Relaxed point defects in InSnAl2Au2 (P4/nmm)

Each is one defect in a periodic cell, named by the atoms that it adds and removes. Nearby atoms may have rearranged, and its site needn't be the most stable one. Unless it was free, the lattice is the bulk crystal's, which may come from another functional.

One interstitial H atom (Al16Au16HIn8Sn8), relaxed in r2SCAN with the lattice free:
49
Lattice="-0.0001 -8.9794 0.0001 -4.4888 -4.4895 -12.5677 17.982 17.9585 25.1258" pbc="T T T"
Au -2.229 -8.963 -8.115
Au -2.228 -4.473 -8.139
Sn -2.228 -6.713 -6.291
Sn -2.228 -2.233 -6.292
Au 0.044 -6.732 -4.479
Au 0.044 -2.214 -4.479
Al 0.016 -4.473 -3.173
Al 2.27 -2.227 -3.104
Al 0.027 0.016 -3.109
Al 2.269 2.26 -3.105
Au 2.167 -4.473 -1.799
Au 2.278 0.016 -1.819
In 2.222 -2.183 -0.014
In 2.222 2.216 -0.014
In 4.236 -4.474 0.214
Au 4.523 -2.215 1.811
Au 4.523 2.248 1.811
Al 2.26 -6.716 3.088
Al 2.261 -2.23 3.088
Al 4.507 0.016 3.096
Al 4.534 4.506 3.168
Au 6.76 0.017 4.428
Au 6.797 4.506 4.439
Sn 4.517 0.016 6.257
Sn 6.779 2.26 6.269
Sn 4.528 4.506 6.267
Sn 6.779 6.753 6.269
Au 9.02 2.264 8.118
Au 9.019 6.748 8.118
Al 8.841 0.016 9.343
Al 9.016 4.506 9.463
Au 11.267 4.506 10.749
Au 11.338 8.996 10.662
H 9.59 8.998 10.985
In 9.016 4.506 12.559
In 13.476 4.506 12.554
In 11.243 6.771 12.552
In 13.473 8.996 12.569
In 11.243 11.221 12.552
Au 13.501 6.748 14.358
Au 13.501 11.244 14.358
Al 13.498 4.506 15.652
Al 11.266 6.753 15.657
Al 13.521 8.996 15.654
Al 11.266 11.239 15.657
Sn 13.512 13.485 18.812
Sn 13.512 8.996 18.853
Al 15.783 11.209 21.987
Al 15.783 15.762 21.986
